Relaxed structures from a DFT study of an ordered monolayer of the phosphonic acid C12H27O3P (R-PO(OH)2 → RPO3H* + ½ H2, R = dodecyl) on bare Ag(111)

They can include metastable forms, forms that only their symmetry keeps from distorting, and reference structures, such as a clean host or a free molecule. Many lattices were held, and may come from another functional. Learned potentials proposed many of the starting structures, and made any amorphous part.

A free molecule (12 C, 27 H, 3 O and 1 P atoms), relaxed in rev-vdW-DF2:
43
pbc="F F F"
O -1.228 1.153 -7.437
P -0.296 -0.17 -7.442
O -1.05 -1.424 -7.662
O 0.832 0.126 -8.559
C 0.637 0.017 -5.916
C -0.235 -0.121 -4.662
C 0.578 0.018 -3.374
C -0.274 -0.118 -2.112
C 0.529 0.037 -0.821
C -0.32 -0.096 0.443
C 0.483 0.064 1.734
C -0.364 -0.068 2.999
C 0.441 0.093 4.288
C -0.406 -0.038 5.554
C 0.398 0.12 6.845
C -0.463 -0.012 8.101
H -2.117 0.955 -7.787
H 0.693 -0.424 -9.353
H 1.141 0.998 -5.947
H 1.424 -0.755 -5.937
H -0.744 -1.1 -4.679
H -1.027 0.647 -4.681
H 1.378 -0.746 -3.361
H 1.089 0.999 -3.368
H -1.081 0.639 -2.134
H -0.778 -1.103 -2.116
H 1.337 -0.719 -0.8
H 1.034 1.022 -0.821
H -0.823 -1.081 0.444
H -1.129 0.659 0.421
H 1.292 -0.691 1.756
H 0.986 1.049 1.732
H -0.866 -1.054 3.002
H -1.173 0.687 2.977
H 1.249 -0.662 4.31
H 0.944 1.078 4.285
H -1.214 0.719 5.533
H -0.911 -1.022 5.557
H 0.901 1.103 6.84
H 1.204 -0.636 6.864
H -1.255 0.753 8.12
H 0.135 0.102 9.017
H -0.953 -0.998 8.142

A free molecule (12 C, 27 H, 3 O and 1 P atoms), relaxed in rev-vdW-DF2:
43
pbc="F F F"
O -1.128 1.284 -7.351
P -0.146 0.008 -7.505
O 0.641 0.012 -8.757
O -1.114 -1.278 -7.347
C 0.734 0.011 -5.937
C -0.155 0.008 -4.686
C 0.666 0.01 -3.395
C -0.204 0.006 -2.139
C 0.601 0.004 -0.84
C -0.274 0 0.414
C 0.526 -0.004 1.717
C -0.351 -0.008 2.968
C 0.446 -0.009 4.273
C -0.433 -0.011 5.523
C 0.36 -0.011 6.829
C -0.533 -0.01 8.069
H -1.235 1.743 -8.206
H -1.245 -1.723 -8.206
H 1.387 0.901 -5.956
H 1.393 -0.874 -5.956
H -0.817 0.891 -4.705
H -0.811 -0.878 -4.705
H 1.334 -0.872 -3.383
H 1.329 0.896 -3.382
H -0.87 0.89 -2.155
H -0.869 -0.878 -2.159
H 1.266 0.888 -0.819
H 1.266 -0.88 -0.823
H -0.94 -0.883 0.392
H -0.939 0.884 0.398
H 1.192 -0.888 1.734
H 1.192 0.88 1.74
H -1.016 -0.892 2.946
H -1.018 0.875 2.949
H 1.111 0.875 4.295
H 1.112 -0.893 4.293
H -1.1 0.873 5.502
H -1.099 -0.894 5.501
H 1.024 -0.895 6.849
H 1.026 0.871 6.849
H -1.182 0.88 8.087
H -1.186 -0.897 8.086
H 0.059 -0.012 8.996

A free molecule (12 C, 27 H, 3 O and 1 P atoms), relaxed in rev-vdW-DF2:
43
pbc="F F F"
O 1.514 1.185 -7.393
P 0.512 -0.084 -7.423
O 1.238 -1.352 -7.605
O -0.544 0.291 -8.596
C -0.495 0.048 -5.933
C 0.339 -0.103 -4.655
C -0.512 -0.015 -3.388
C 0.313 -0.152 -2.109
C -0.521 -0.04 -0.832
C 0.309 -0.163 0.446
C -0.518 -0.032 1.725
C 0.316 -0.14 3.001
C -0.505 0.01 4.281
C 0.333 -0.086 5.556
C -0.484 0.074 6.838
C 0.368 -0.02 8.104
H 1.103 2.02 -7.685
H -0.391 -0.259 -9.388
H -1.029 1.014 -5.95
H -1.259 -0.745 -5.999
H 0.87 -1.069 -4.683
H 1.118 0.679 -4.629
H -1.052 0.951 -3.374
H -1.29 -0.801 -3.411
H 1.1 0.625 -2.1
H 0.842 -1.123 -2.118
H -1.054 0.93 -0.829
H -1.305 -0.82 -0.837
H 1.1 0.611 0.442
H 0.835 -1.136 0.448
H -1.049 0.939 1.717
H -1.305 -0.81 1.734
H 1.109 0.631 2.984
H 0.84 -1.115 3.014
H -1.295 -0.764 4.303
H -1.032 0.983 4.264
H 0.857 -1.061 5.577
H 1.126 0.685 5.531
H -1.275 -0.698 6.864
H -1.008 1.047 6.815
H 1.146 0.76 8.115
H 0.877 -0.995 8.166
H -0.24 0.1 9.013

A free molecule (12 C, 27 H, 3 O and 1 P atoms), relaxed in rev-vdW-DF2:
43
pbc="F F F"
O 0.788 -0.159 8.649
P -0.303 -0.217 7.459
O -1.193 -1.383 7.588
O -1.042 1.227 7.537
C 0.63 -0.077 5.921
C -0.258 -0.137 4.673
C 0.554 -0.06 3.38
C -0.31 -0.134 2.121
C 0.5 -0.038 0.828
C -0.356 -0.115 -0.436
C 0.458 -0.006 -1.726
C -0.392 -0.076 -2.994
C 0.426 0.042 -4.28
C -0.419 -0.022 -5.551
C 0.402 0.101 -6.835
C -0.453 0.038 -8.1
H 1.137 0.735 8.821
H -1.92 1.148 7.957
H 1.354 -0.91 5.927
H 1.213 0.86 5.948
H -0.987 0.692 4.701
H -0.844 -1.072 4.694
H 1.138 0.88 3.368
H 1.296 -0.881 3.364
H -0.883 -1.08 2.127
H -1.06 0.679 2.144
H 1.254 -0.848 0.808
H 1.07 0.91 0.826
H -1.114 0.691 -0.413
H -0.921 -1.066 -0.439
H 1.025 0.944 -1.719
H 1.215 -0.813 -1.749
H -0.955 -1.029 -3.005
H -1.152 0.727 -2.97
H 1.186 -0.762 -4.305
H 0.991 0.994 -4.265
H -1.179 0.782 -5.527
H -0.982 -0.974 -5.569
H 1.16 -0.704 -6.859
H 0.967 1.051 -6.815
H -1.003 -0.915 -8.159
H 0.16 0.127 -9.01
H -1.196 0.851 -8.115

A slab (12 Ag, 12 C, 26 H, 3 O and 1 P atoms), relaxed in rev-vdW-DF2 with the first 6 atoms held:
54
Lattice="-4.3238 2.4964 0 0 -4.9927 0 0 0 48" pbc="T T F"
Ag 0 -3.328 1
Ag -1.441 -0.832 1
Ag -2.882 1.664 1
Ag -2.883 -1.664 3.354
Ag 0 -1.664 3.354
Ag -1.441 0.832 3.354
Ag -1.447 -2.491 5.734
Ag -2.879 0 5.74
Ag -4.323 2.491 5.733
Ag -4.318 -0.814 8.025
Ag -1.451 -0.835 8.084
Ag -2.877 1.655 8.099
O -0.233 -3.439 10.206
O -1.235 -0.837 10.367
O -3.053 -2.944 10.664
H -2.326 -2.246 10.677
P -0.219 -4.809 10.865
C -0.442 -4.558 12.64
H -3.634 -0.221 12.581
H -1.467 0.838 12.733
H -0.431 -0.547 13.147
H -2.756 -1.576 13.304
C -3.751 -1.091 13.253
H -0.837 -2.622 14.572
C -4.172 -0.62 14.646
H -3.008 1.204 14.624
H -0.001 -3.991 15.308
C -3.179 0.341 15.297
H -2.195 -0.158 15.401
H -2.475 -2.321 16.647
H -0.3 -1.147 16.552
C -3.641 0.849 16.662
C -2.657 -3.179 17.322
H -3.818 -0.012 17.336
H -1.675 -3.68 17.441
H -4.114 -2.164 18.558
C -3.134 -2.666 18.68
H -1.967 -0.842 18.68
C -2.155 -1.704 19.35
H -3.32 1.467 19.352
H -1.174 -2.206 19.473
H -3.617 -0.692 20.582
C -2.64 -1.198 20.708
H -1.472 0.625 20.738
H -2.836 -2.063 21.371
C -1.662 -0.247 21.394
H -0.682 -0.751 21.51
H -3.117 0.753 22.64
H -0.952 -2.928 22.831
C -2.144 0.24 22.761
C -1.152 -3.819 23.449
H -2.343 -0.634 23.408
H -0.186 -4.324 23.618
H -1.525 -3.475 24.426

A slab (12 Ag, 12 C, 26 H, 3 O and 1 P atoms), relaxed in rev-vdW-DF2 with the first 6 atoms held:
54
Lattice="-4.3238 2.4964 0 0 -4.9927 0 0 0 48" pbc="T T F"
Ag 0 -3.328 1
Ag -1.441 -0.832 1
Ag -2.882 1.664 1
Ag -2.883 -1.664 3.354
Ag 0 -1.664 3.354
Ag -1.441 0.832 3.354
Ag -1.432 -2.502 5.726
Ag -2.881 -0.006 5.735
Ag -4.321 2.489 5.726
Ag -1.437 -0.818 8.043
Ag -2.899 1.656 8.049
Ag -4.311 -0.831 8.075
O -2.885 -3.082 10.264
O -1.322 -1.002 10.29
H -0.627 -4.331 10.627
O -0.381 -3.355 10.619
P -1.671 -2.379 10.846
C -1.893 -2.203 12.633
H -2.866 -1.687 12.734
H -0.604 -0.476 12.755
H -2.013 -3.209 13.074
C -0.798 -1.396 13.335
H -4.171 0.533 13.327
H -2.172 -0.516 14.745
H -0.011 -4.2 14.806
C -1.185 -1.019 14.765
H -1.327 -1.934 15.374
C -0.177 -0.095 15.447
H -3.518 1.894 15.52
H -1.615 0.856 16.75
C -0.625 -4.627 16.834
H -3.799 -0.299 16.842
C -3.97 -1.169 17.505
H -0.783 -0.516 17.485
H -2.984 -1.662 17.612
H -1.108 -2.68 18.76
C -0.122 -3.174 18.872
H -3.294 1.155 18.891
H -0.299 -4.044 19.534
C -3.473 0.284 19.551
H -2.489 -0.211 19.667
H -0.617 -1.224 20.797
C -3.959 0.772 20.916
H -2.801 -2.392 20.957
H -4.147 -0.101 21.57
C -2.987 1.724 21.609
H -2.005 -3.768 21.724
H -0.124 -4.776 22.857
C -3.474 -2.79 22.977
H -2.284 -0.964 23.059
H -3.671 1.324 23.619
C -2.486 -1.857 23.672
H -1.521 -2.362 23.845
H -2.866 -1.516 24.648

A slab (28 Ag, 24 C, 52 H, 6 O and 2 P atoms), relaxed in rev-vdW-DF2 with the first 14 atoms held:
112
Lattice="-10.089 -2.4964 0 0 -4.9927 0 0 0 48" pbc="T T F"
Ag -7.206 -5.825 1
Ag -4.324 -5.825 1
Ag -8.648 -3.328 1
Ag -5.765 -3.328 1
Ag -2.882 -3.328 1
Ag 0 -3.328 1
Ag -1.441 -0.832 1
Ag -8.648 -6.657 3.354
Ag -7.206 -4.161 3.354
Ag -4.324 -4.161 3.354
Ag -1.441 -4.161 3.354
Ag -5.765 -1.664 3.354
Ag -2.883 -1.664 3.354
Ag 0 -1.664 3.354
Ag -8.673 -5.015 5.692
Ag -5.796 -5.009 5.72
Ag -7.242 -2.518 5.742
Ag -4.363 -2.526 5.713
Ag -1.487 -2.491 5.736
Ag -0.034 -0.031 5.724
Ag -2.894 -4.997 5.753
Ag -4.385 -5.8 7.988
Ag -0.068 -3.377 7.986
Ag -7.244 -5.894 8.092
Ag -8.681 -3.353 8.057
Ag -5.845 -3.389 8.093
Ag -2.919 -3.336 8.1
Ag -1.474 -0.828 8.191
O -9.002 -4.981 9.843
O -3.785 -1.854 9.891
O -5.596 -3.597 10.49
O -0.698 -0.775 10.56
H -5.744 -5.189 10.864
P -10.028 -4.55 10.918
H -0.752 -4.185 10.941
P -4.88 -2.301 10.879
O -6.009 -6.162 10.987
O -1.01 -3.219 11.125
H -7.948 -2.661 11.959
H -2.909 -5.641 12.085
H -3.251 -3.162 12.334
H -8.343 -5.182 12.423
C -9.134 -4.414 12.488
C -4.065 -2.432 12.479
C -8.517 -3.053 12.821
C -3.487 -1.082 12.922
H -9.325 -2.328 13.032
H -4.314 -5.373 13.143
H -4.77 -2.843 13.222
H -9.824 -4.725 13.292
H -1.498 -4.368 13.75
H -6.539 -6.299 13.76
H -6.748 -3.842 13.774
H -1.749 -1.897 13.9
C -7.594 -3.177 14.039
C -2.577 -1.207 14.143
C -2.009 -4.858 14.602
C -7.057 -1.85 14.573
H -7.905 -6.199 14.877
H -2.842 -4.184 14.883
H -8.134 -3.699 14.855
H -3.129 -1.68 14.978
H -5.039 -5.159 15.511
H -0.019 -3.105 15.468
H -5.265 -2.684 15.462
H -0.186 -0.631 15.479
C -1.041 -4.987 15.777
C -6.109 -2.031 15.76
C -5.559 -5.712 16.318
C -0.518 -3.649 16.295
H -6.4 -5.065 16.632
H -1.371 -3.012 16.6
H -6.633 -2.581 16.568
H -1.541 -0.533 16.606
H -8.776 -6.918 17.149
H -8.62 -4.399 17.195
H -3.525 -4.05 17.245
H -3.765 -1.572 17.183
C -9.634 -6.293 17.464
C -4.602 -5.91 17.494
C -9.116 -4.964 18.01
C -4.041 -4.604 18.054
H -0.04 -4.357 18.28
H -9.971 -4.337 18.33
H -5.124 -1.468 18.303
H -4.877 -3.953 18.376
H -7.288 -5.759 18.849
H -2.236 -5.453 18.895
H -7.115 -3.245 18.935
H -2.008 -2.941 18.997
C -8.142 -5.135 19.175
C -3.076 -4.81 19.222
C -7.616 -3.818 19.741
C -2.524 -3.507 19.798
H -8.638 -5.706 19.984
H -3.588 -5.375 20.026
H -8.466 -3.19 20.07
H -3.365 -2.866 20.126
H -5.798 -4.636 20.574
H -0.719 -4.352 20.638
H -5.611 -2.1 20.693
H -0.506 -1.82 20.776
C -6.645 -4.008 20.907
C -1.563 -3.717 20.969
C -6.118 -2.692 21.474
C -1.029 -2.409 21.547
H -7.15 -4.581 21.707
H -2.08 -4.29 21.762
H -6.94 -2.074 21.87
H -1.85 -1.784 21.935
H -5.397 -2.857 22.29
H -0.32 -2.583 22.372

A slab (28 Ag, 24 C, 52 H, 6 O and 2 P atoms), relaxed in rev-vdW-DF2 with the first 14 atoms held:
112
Lattice="-10.089 -2.4964 0 0 -4.9927 0 0 0 48" pbc="T T F"
Ag -7.206 -5.825 1
Ag -4.324 -5.825 1
Ag -8.648 -3.328 1
Ag -5.765 -3.328 1
Ag -2.882 -3.328 1
Ag 0 -3.328 1
Ag -1.441 -0.832 1
Ag -8.648 -6.657 3.354
Ag -7.206 -4.161 3.354
Ag -4.324 -4.161 3.354
Ag -1.441 -4.161 3.354
Ag -5.765 -1.664 3.354
Ag -2.883 -1.664 3.354
Ag 0 -1.664 3.354
Ag -8.687 -5.046 5.719
Ag -5.791 -5.001 5.738
Ag -2.921 -5.01 5.721
Ag -0.036 -4.996 5.719
Ag -7.238 -2.518 5.699
Ag -4.357 -2.497 5.724
Ag -1.458 -2.51 5.745
Ag -8.64 -3.378 7.962
Ag -1.522 -0.865 8.044
Ag -7.22 -5.873 8.067
Ag -4.344 -5.801 8.112
Ag -5.796 -3.359 8.054
Ag -2.936 -3.314 8.064
Ag -0.033 -3.374 8.152
O -0.646 -4.9 9.954
O -9.202 -4.48 9.984
O -6.403 -2.367 10.162
O -4.492 -5.655 10.519
P -9.841 -3.34 10.798
H -4.358 -4.065 10.886
O -4.076 -3.093 10.99
H -7.836 -2.443 10.961
P -5.179 -1.936 11.008
O -8.686 -2.506 11.511
H -1.583 -2.028 11.73
H -7.08 -5.101 12.143
H -1.863 -4.564 12.235
C -0.766 -1.426 12.169
C -5.765 -1.764 12.71
H -0.159 -2.096 12.803
C -1.324 -5.216 12.945
H -6.459 -2.605 12.869
C -6.475 -5.427 13.01
H -5.709 -4.649 13.179
H -0.484 -4.616 13.343
H -4.915 -1.916 13.395
H -3.076 -1.233 13.695
H -8.418 -3.679 13.917
H -3.354 -3.732 13.946
H -8.219 -6.234 13.975
C -2.266 -0.593 14.088
C -7.385 -5.557 14.236
C -2.86 -4.335 14.734
C -7.939 -4.23 14.749
H -1.737 -1.199 14.847
H -6.832 -6.058 15.056
H -2.036 -3.701 15.119
H -7.104 -3.591 15.096
H -4.696 -5.211 15.48
H -9.799 -5.017 15.526
H -4.88 -2.709 15.692
H -9.927 -2.497 15.677
C -3.854 -4.604 15.862
C -8.942 -4.414 15.889
C -4.396 -3.317 16.482
C -9.459 -3.102 16.477
H -3.371 -5.217 16.647
H -8.476 -5.015 16.695
H -3.548 -2.705 16.848
H -8.603 -2.503 16.843
H -1.225 -1.415 17.247
H -6.24 -4.144 17.26
H -1.372 -3.895 17.425
H -6.39 -1.633 17.424
C -5.387 -3.539 17.623
C -0.371 -0.812 17.614
C -0.893 -4.502 18.218
C -5.909 -2.233 18.222
H -4.906 -4.142 18.416
H -9.988 -3.917 18.41
H -0.039 -3.899 18.581
H -5.052 -1.625 18.574
H -2.741 -5.319 18.994
H -7.75 -3.043 19.02
H -7.904 -5.524 19.155
H -2.88 -2.806 19.19
C -1.885 -4.719 19.361
C -6.896 -2.433 19.371
C -7.416 -6.115 19.956
C -2.402 -3.421 19.976
H -1.407 -5.332 20.15
H -6.412 -3.025 20.172
H -6.562 -5.5 20.301
H -1.546 -2.825 20.345
H -4.254 -4.227 20.749
H -9.246 -6.928 20.77
H -9.423 -4.395 20.893
H -4.372 -1.695 20.978
C -8.398 -6.307 21.112
C -3.393 -3.639 21.12
C -8.92 -4.988 21.676
C -3.889 -2.333 21.736
H -7.903 -6.884 21.915
H -2.917 -4.261 21.899
H -8.096 -4.373 22.072
H -3.051 -1.758 22.163
H -9.643 -5.147 22.492
H -4.62 -2.509 22.541

A slab (28 Ag, 24 C, 52 H, 6 O and 2 P atoms), relaxed in rev-vdW-DF2 with the first 14 atoms held:
112
Lattice="-10.089 -2.4964 0 0 -4.9927 0 0 0 48" pbc="T T F"
Ag -7.206 -5.825 1
Ag -4.324 -5.825 1
Ag -8.648 -3.328 1
Ag -5.765 -3.328 1
Ag -2.882 -3.328 1
Ag 0 -3.328 1
Ag -1.441 -0.832 1
Ag -8.648 -6.657 3.354
Ag -7.206 -4.161 3.354
Ag -4.324 -4.161 3.354
Ag -1.441 -4.161 3.354
Ag -5.765 -1.664 3.354
Ag -2.883 -1.664 3.354
Ag 0 -1.664 3.354
Ag -8.674 -5.01 5.729
Ag -5.81 -5.01 5.732
Ag -2.912 -4.998 5.738
Ag -7.247 -2.517 5.747
Ag -4.352 -2.511 5.731
Ag -1.479 -2.503 5.699
Ag -0.024 -0.024 5.697
Ag -0.021 -3.382 7.977
Ag -5.805 -3.332 8.046
Ag -1.508 -0.825 8.04
Ag -7.269 -5.835 8.106
Ag -4.354 -5.812 8.065
Ag -8.673 -3.361 8.113
Ag -2.934 -3.31 8.107
O -1.327 -3.286 9.929
O -0.046 -1.06 9.965
O -5.556 -3.023 10.332
O -7.401 -6.197 10.533
O -4.924 -5.592 10.575
H -5.233 -4.625 10.618
P -0.639 -2.211 10.8
P -6.034 -1.716 10.979
H -8.781 -5.698 11.257
H -2.633 -1.104 11.312
O -9.613 -5.355 11.726
C -1.88 -1.601 11.951
H -2.376 -2.494 12.376
H -0.844 -4.806 12.631
C -5.882 -1.949 12.777
H -5.464 -2.966 12.872
H -5.096 -6.251 13.125
H -3.311 -4.6 13.065
H -8.025 -2.199 13.128
C -1.426 -0.647 13.061
H -7.703 -4.721 13.354
C -7.133 -1.812 13.654
C -2.656 -5.108 13.803
H -0.755 -1.178 13.763
C -7.4 -5.393 14.178
H -3.24 -0.978 14.182
H -6.984 -2.471 14.525
H -6.458 -4.983 14.599
H -1.783 -3.299 14.633
H -9.419 -5.79 14.843
H -4.289 -3.148 14.783
C -2.394 -4.159 14.97
H -9.109 -3.341 15.243
C -8.47 -5.414 15.273
C -3.708 -3.659 15.575
H -1.796 -4.677 15.745
H -4.32 -4.531 15.88
H -8.168 -6.155 16.038
C -8.717 -4.077 15.968
H -7.75 -3.667 16.326
H -5.417 -1.649 16.418
H -2.914 -1.859 16.487
C -3.564 -2.712 16.765
H -0.556 -2.101 16.804
H -0.231 -4.621 17.17
C -9.675 -4.191 17.154
C -4.914 -2.182 17.251
H -5.573 -3.038 17.501
H -3.048 -3.232 17.595
H -9.279 -4.934 17.871
C -9.914 -2.868 17.88
H -6.657 -5.172 18.065
H -4.151 -5.393 18.218
H -8.943 -2.453 18.216
C -4.82 -1.251 18.459
H -1.737 -0.911 18.73
C -6.179 -5.71 18.908
H -6.848 -6.564 19.136
H -1.376 -3.42 19.071
C -0.768 -0.499 19.076
H -4.337 -1.787 19.3
H -7.955 -3.755 19.696
C -1.013 -4.169 19.799
H -0.362 -1.24 19.789
H -5.449 -3.926 19.896
C -6.111 -4.785 20.124
H -0.049 -3.775 20.178
H -2.965 -4.686 20.578
C -7.484 -4.269 20.554
H -8.137 -5.132 20.786
H -2.626 -2.202 20.853
H -5.633 -5.32 20.969
C -2.011 -4.267 20.954
H -6.801 -2.448 21.545
C -2.287 -2.92 21.621
H -1.64 -4.985 21.71
C -7.437 -3.325 21.754
H -8.442 -2.955 22.017
H -1.339 -2.51 22.018
H -4.291 -3.363 22.354
H -7.022 -3.829 22.643
C -3.326 -2.996 22.739
H -3.501 -2.009 23.196
H -3.002 -3.685 23.537

A slab (16 Ag, 12 C, 26 H, 3 O and 1 P atoms), relaxed in rev-vdW-DF2 with the first 8 atoms held:
58
Lattice="-5.7651 0 0 0 -4.9927 0 0 0 48" pbc="T T F"
Ag -2.882 -3.328 1
Ag 0 -3.328 1
Ag -4.324 -0.832 1
Ag -1.441 -0.832 1
Ag -4.324 -4.161 3.354
Ag -1.441 -4.161 3.354
Ag -2.883 -1.664 3.354
Ag 0 -1.664 3.354
Ag -2.881 -4.968 5.726
Ag 0 -4.973 5.705
Ag -4.334 -2.488 5.742
Ag -1.444 -2.482 5.729
Ag -1.431 -0.846 8.019
Ag -5.755 -3.313 8.089
Ag -2.916 -3.291 8.076
Ag -4.31 -0.812 8.051
O -0.674 -4.8 9.985
O -2.536 -3.035 10.374
P -1.821 -4.297 10.88
H -2.668 -1.41 10.856
O -2.927 -0.45 11.041
H -0.253 -2.069 11.875
H -4.884 -3.399 12.115
C -1.182 -3.936 12.528
C -0.024 -2.926 12.538
H -0.881 -4.887 13.001
H -2.039 -3.549 13.109
H -4.485 -0.606 13.374
H -3.419 -1.942 13.781
C -5.528 -2.42 13.959
C -4.359 -1.442 14.088
H -0.684 -1.931 14.336
H -5.36 -3.284 14.632
H -3.164 -4.078 14.978
H -2.101 -0.429 15.41
C -4.213 -0.9 15.511
C -3.049 -4.919 15.688
H -5.156 -0.396 15.804
H -4.097 -1.745 16.218
H -1.843 -2.57 16.561
H -0.811 -3.922 17.037
C -2.93 -4.363 17.107
C -1.756 -3.401 17.289
H -3.873 -3.845 17.374
H -2.835 -0.208 17.825
H -0.541 -1.047 18.168
H -5.295 -2.412 18.646
C -1.654 -2.827 18.703
H -2.594 -2.293 18.947
C -0.469 -1.88 18.895
H -1.583 -3.657 19.432
H -4.974 -4.53 19.771
C -0.365 -1.31 20.31
H -3.986 -0.908 20.32
C -4.935 -0.373 20.49
H -1.301 -0.772 20.554
H -0.297 -2.144 21.034
H -4.901 -4.937 21.504

A slab (16 Ag, 12 C, 26 H, 3 O and 1 P atoms), relaxed in rev-vdW-DF2 with the first 8 atoms held:
58
Lattice="-5.7651 0 0 0 -4.9927 0 0 0 48" pbc="T T F"
Ag -2.882 -3.328 1
Ag 0 -3.328 1
Ag -4.324 -0.832 1
Ag -1.441 -0.832 1
Ag -4.324 -4.161 3.354
Ag -1.441 -4.161 3.354
Ag -2.883 -1.664 3.354
Ag 0 -1.664 3.354
Ag -2.879 -4.989 5.733
Ag -4.328 -2.485 5.721
Ag -1.443 -2.489 5.728
Ag -0.009 -0.005 5.717
Ag -0.045 -3.302 8.006
Ag -2.894 -3.336 8.062
Ag -4.33 -0.864 8.057
Ag -1.492 -0.851 8.11
O -4.937 -4.362 9.875
O -0.99 -1.122 10.453
P -0.21 -4.872 10.9
H -1.03 -2.752 10.952
O -1.255 -3.705 11.208
H -3.743 -3.557 12.108
H -4.382 -1.073 12.154
C -5.069 -0.247 12.418
C -4.276 -4.037 12.949
H -0.012 -0.638 13.171
H -4.976 -3.29 13.366
H -2.563 -0.198 13.566
H -1.933 -2.762 13.672
C -3.247 -4.439 14.007
C -2.43 -3.257 14.528
H -3.757 -4.942 14.853
H -3.11 -2.504 14.971
H -0.715 -4.434 15.132
H -0.016 -2.017 15.236
C -1.384 -3.665 15.566
C -0.54 -2.5 16.086
H -1.889 -4.157 16.422
H -1.205 -1.724 16.511
H -4.613 -3.698 16.712
H -3.887 -1.291 16.836
C -5.278 -2.922 17.137
C -4.433 -1.767 17.675
H -0.041 -3.409 17.982
H -5.098 -0.982 18.085
H -2.78 -2.997 18.333
H -2.015 -0.593 18.426
C -3.429 -2.2 18.745
C -2.556 -1.061 19.273
H -3.976 -2.662 19.591
H -3.2 -0.266 19.698
H -0.905 -2.307 19.899
H -0.097 -4.895 20.035
C -1.545 -1.513 20.328
C -0.67 -0.374 20.852
H -2.087 -1.982 21.171
H -1.282 -4.579 21.322
H -5.711 -0.733 21.603

A slab (16 Ag, 12 C, 26 H, 3 O and 1 P atoms), relaxed in rev-vdW-DF2 with the first 8 atoms held:
58
Lattice="-5.7651 0 0 0 -4.9927 0 0 0 48" pbc="T T F"
Ag -2.882 -3.328 1
Ag 0 -3.328 1
Ag -4.324 -0.832 1
Ag -1.441 -0.832 1
Ag -4.324 -4.161 3.354
Ag -1.441 -4.161 3.354
Ag -2.883 -1.664 3.354
Ag 0 -1.664 3.354
Ag -2.882 -4.985 5.715
Ag -0.002 -4.965 5.741
Ag -4.342 -2.464 5.736
Ag -1.454 -2.481 5.722
Ag -2.902 -3.276 7.993
Ag -0.019 -3.312 8.094
Ag -4.317 -0.813 8.104
Ag -1.404 -0.839 8.064
O -3.42 -4.339 9.973
O -1.474 -0.943 10.521
O -1.074 -3.482 10.649
H -1.347 -2.498 10.702
P -2.186 -4.625 10.843
H -3.547 -2.54 12.156
H -4.742 -3.815 12.278
C -2.713 -4.507 12.573
C -3.811 -3.443 12.74
H -3.073 -0.505 12.9
H -1.82 -4.273 13.178
H -5.115 -1.231 13.653
H -0.399 -2.589 14.053
C -4.05 -3.043 14.194
C -5.228 -2.079 14.357
H -3.132 -2.571 14.599
H -4.22 -3.945 14.813
H -0.679 -4.732 15.248
H -1.725 -1.092 15.692
C -5.372 -1.543 15.781
C -0.78 -0.58 15.962
H -4.433 -1.03 16.07
H -5.478 -2.39 16.488
H -1.989 -3.227 16.847
H -3.012 -4.585 17.324
C -0.891 -0.023 17.381
H -5.714 -4.493 17.64
C -2.068 -4.059 17.573
H -0.977 -0.861 18.1
H -3.286 -1.713 18.458
H -4.29 -3.084 18.937
C -2.165 -3.49 18.988
H -1.226 -2.954 19.23
C -3.352 -2.547 19.184
H -2.232 -4.323 19.715
H -4.634 -0.216 20.075
C -3.457 -1.98 20.601
H -5.606 -1.604 20.61
H -2.527 -1.431 20.841
C -4.664 -1.059 20.786
H -3.513 -2.816 21.322
H -4.705 -0.64 21.803

A slab (16 Ag, 12 C, 26 H, 3 O and 1 P atoms), relaxed in rev-vdW-DF2 with the first 8 atoms held:
58
Lattice="2.8826 4.9927 0 -2.8826 4.9927 0 0 0 48" pbc="T T F"
Ag 0 1.664 1
Ag -1.441 4.161 1
Ag 1.441 4.161 1
Ag 0 6.657 1
Ag 0 3.329 3.354
Ag -1.441 5.825 3.354
Ag 1.441 5.825 3.354
Ag 0 8.321 3.354
Ag -1.44 2.508 5.694
Ag -2.874 4.983 5.709
Ag -0.011 4.986 5.71
Ag -1.435 7.495 5.669
Ag 0.009 1.643 7.964
Ag 1.454 4.202 8.019
Ag 0.018 6.655 8.014
Ag -1.451 4.161 8.119
O 0.993 2.809 9.839
O -1.32 3.831 10.489
P -0.14 2.958 10.877
H 0.007 0.76 11.014
O -0.693 1.443 11.138
H -0.448 7.361 12.025
H 1.016 4.503 12.244
C 0.622 3.487 12.428
C -1.145 7.52 12.868
H -1.585 6.531 13.106
H -0.167 3.577 13.195
H 1.337 6.728 13.713
H 0.149 8.971 13.817
C -0.358 8.021 14.08
C 0.676 7 14.558
H 0.155 6.063 14.841
H 1.832 3.272 14.909
H 0.35 1.224 15.348
H -0.854 3.436 15.467
C -1.364 2.489 15.738
C -0.323 1.466 16.195
H 2.05 5.509 16.453
H 0.854 7.735 16.588
H -0.663 5.652 17.013
H 1.024 2.881 17.13
C 0.509 1.934 17.389
C -1.341 5.9 17.854
H -1.856 4.953 18.111
H -0.167 2.181 18.231
H 1.193 5.089 18.681
H 0.003 7.314 18.79
C -0.514 6.369 19.051
C 0.516 5.342 19.521
H -0.001 4.398 19.784
H -1.192 6.619 19.89
H 0.191 9.517 20.353
H 1.861 6.755 20.455
C 1.347 5.81 20.716
C 2.374 4.772 21.169
H 1.88 3.834 21.472
H 0.67 6.056 21.555
H -2.796 5.131 22.024

A slab (16 Ag atoms), relaxed in rev-vdW-DF2 with the first 8 atoms held:
16
Lattice="2.8826 4.9927 0 -2.8826 4.9927 0 0 0 48" pbc="T T F"
Ag 0 1.664 1
Ag -1.441 4.161 1
Ag 1.441 4.161 1
Ag 0 6.657 1
Ag 0 3.329 3.354
Ag -1.441 5.825 3.354
Ag 1.441 5.825 3.354
Ag 0 8.321 3.354
Ag 0 0.001 5.687
Ag -1.441 2.497 5.686
Ag 1.44 2.496 5.686
Ag -0.001 4.993 5.686
Ag -0.002 1.665 8.046
Ag -1.443 4.162 8.047
Ag 1.439 4.162 8.047
Ag -0.002 6.658 8.047

A slab (16 Ag atoms), relaxed in rev-vdW-DF2 with the first 8 atoms held:
16
Lattice="-5.7651 0 0 0 -4.9927 0 0 0 48" pbc="T T F"
Ag -2.882 -3.328 1
Ag 0 -3.328 1
Ag -4.324 -0.832 1
Ag -1.441 -0.832 1
Ag -4.324 -4.161 3.354
Ag -1.441 -4.161 3.354
Ag -2.883 -1.664 3.354
Ag 0 -1.664 3.354
Ag -2.882 -4.978 5.719
Ag 0 -4.976 5.719
Ag -4.322 -2.478 5.719
Ag -1.443 -2.478 5.719
Ag -2.881 -3.317 8.084
Ag -0.001 -3.316 8.081
Ag -4.323 -0.817 8.087
Ag -1.442 -0.816 8.086
